Relaxed structures: MgMoO4

The amount of P in MgMoO4 was varied, by putting it in place of one O atom (next to 1 Mg and 2 Mo) in cells of 24 and 12 atoms. In each cell the atoms and the lattice relaxed.

P substituting for O (next to 1 Mg and 2 Mo) in MgMoO4 (P2/c), 6.25% P, spin-polarized, relaxed in r2SCAN (VASP):
24
Lattice="-4.5826 -0.505 -5.1276 4.6933 0.1858 -5.2212 -5.0621 -6.2718 -0.1427" pbc="T T T"
Mo -2.745 -4.596 -9.394
Mg 0.173 -1.179 -9.024
O -1.179 -2.428 -8
P -4.046 -3.82 -7.486
O 1.221 -0.997 -7.317
Mg -5.185 -5.892 -6.63
Mo -2.115 -2.267 -6.534
O -1.627 -3.99 -5.794
O -6.334 -4.369 -5.732
O 3.635 -0.663 -5.627
O -1.142 -1.074 -5.516
O -8.56 -5.953 -4.854
O -3.962 -5.625 -4.885
O 1.337 -2.212 -4.848
O -3.3 -2.68 -4.674
Mo -2.903 -4.424 -4.085
Mg 0.077 -0.925 -3.846
O -1.48 -5.332 -3.395
O -6.219 -5.601 -3.155
O -0.776 -2.397 -2.757
O -3.696 -4.145 -2.542
O 1.174 -0.624 -2.062
Mg -5.031 -5.386 -1.486
Mo -2.151 -2.011 -1.127

P substituting for O (next to 1 Mg and 2 Mo) in MgMoO4 (P2/c), 6.25% P, spin-polarized, relaxed in PBEsol (VASP):
24
Lattice="-4.5624 -0.3496 -5.048 4.6988 0.1856 -5.1692 -4.9574 -6.1389 -0.0372" pbc="T T T"
Mo -2.632 -4.319 -9.115
Mg 0.152 -1.099 -8.942
O -5.944 -5.632 -8.315
O -1.212 -2.428 -7.89
P -4.007 -3.639 -7.296
O 1.219 -0.889 -7.223
Mg -5.078 -5.662 -6.404
Mo -2.148 -2.094 -6.414
O -1.55 -3.846 -5.599
O 3.572 -0.7 -5.606
O -6.176 -4.115 -5.539
O -1.099 -0.982 -5.414
O 1.333 -2.182 -4.825
O -8.422 -5.674 -4.681
O -3.829 -5.418 -4.679
O -3.228 -2.499 -4.631
Mo -2.694 -4.247 -3.989
Mg 0.059 -0.877 -3.754
O -6.048 -5.429 -3.022
O -0.809 -2.417 -2.695
O -3.416 -3.78 -2.396
O 1.193 -0.574 -2.031
Mg -4.868 -5.089 -1.42
Mo -2.218 -2.045 -1.17

P substituting for O (next to 1 Mg and 2 Mo) in MgMoO4 (P2/c), 12.5% P, spin-polarized, relaxed in r2SCAN (VASP):
12
Lattice="-4.5979 -0.3661 0.0047 0.0051 -0.1022 -5.2337 -0.4478 -6.0393 -0.1232" pbc="T T T"
O -4.024 -5.688 -4.915
O -3.21 -2.563 -4.771
Mo -2.822 -4.524 -4.312
Mg -4.571 -1.309 -3.937
O -1.665 -5.366 -3.245
O -0.765 -2.418 -2.741
P -4.052 -3.709 -2.362
O -3.383 -1.021 -2.16
Mg -0.623 -5.437 -1.424
Mo -2.304 -2.111 -1.245
O -1.747 -3.978 -0.614
O -1.077 -0.922 -0.386

P substituting for O (next to 1 Mg and 2 Mo) in MgMoO4 (P2/c), 12.5% P, spin-polarized, relaxed in PBEsol (VASP):
12
Lattice="-4.5495 -0.3753 0.0076 0.0093 -0.1179 -5.2053 -0.4517 -6.0815 -0.1394" pbc="T T T"
O -3.993 -5.762 -4.901
O -3.175 -2.589 -4.758
Mo -2.825 -4.556 -4.316
Mg -4.539 -1.326 -3.894
O -1.651 -5.421 -3.258
O -0.786 -2.461 -2.694
P -3.982 -3.75 -2.342
O -3.341 -1.054 -2.149
Mg -0.621 -5.471 -1.453
Mo -2.264 -2.154 -1.225
O -1.687 -3.975 -0.626
O -1.088 -0.929 -0.406
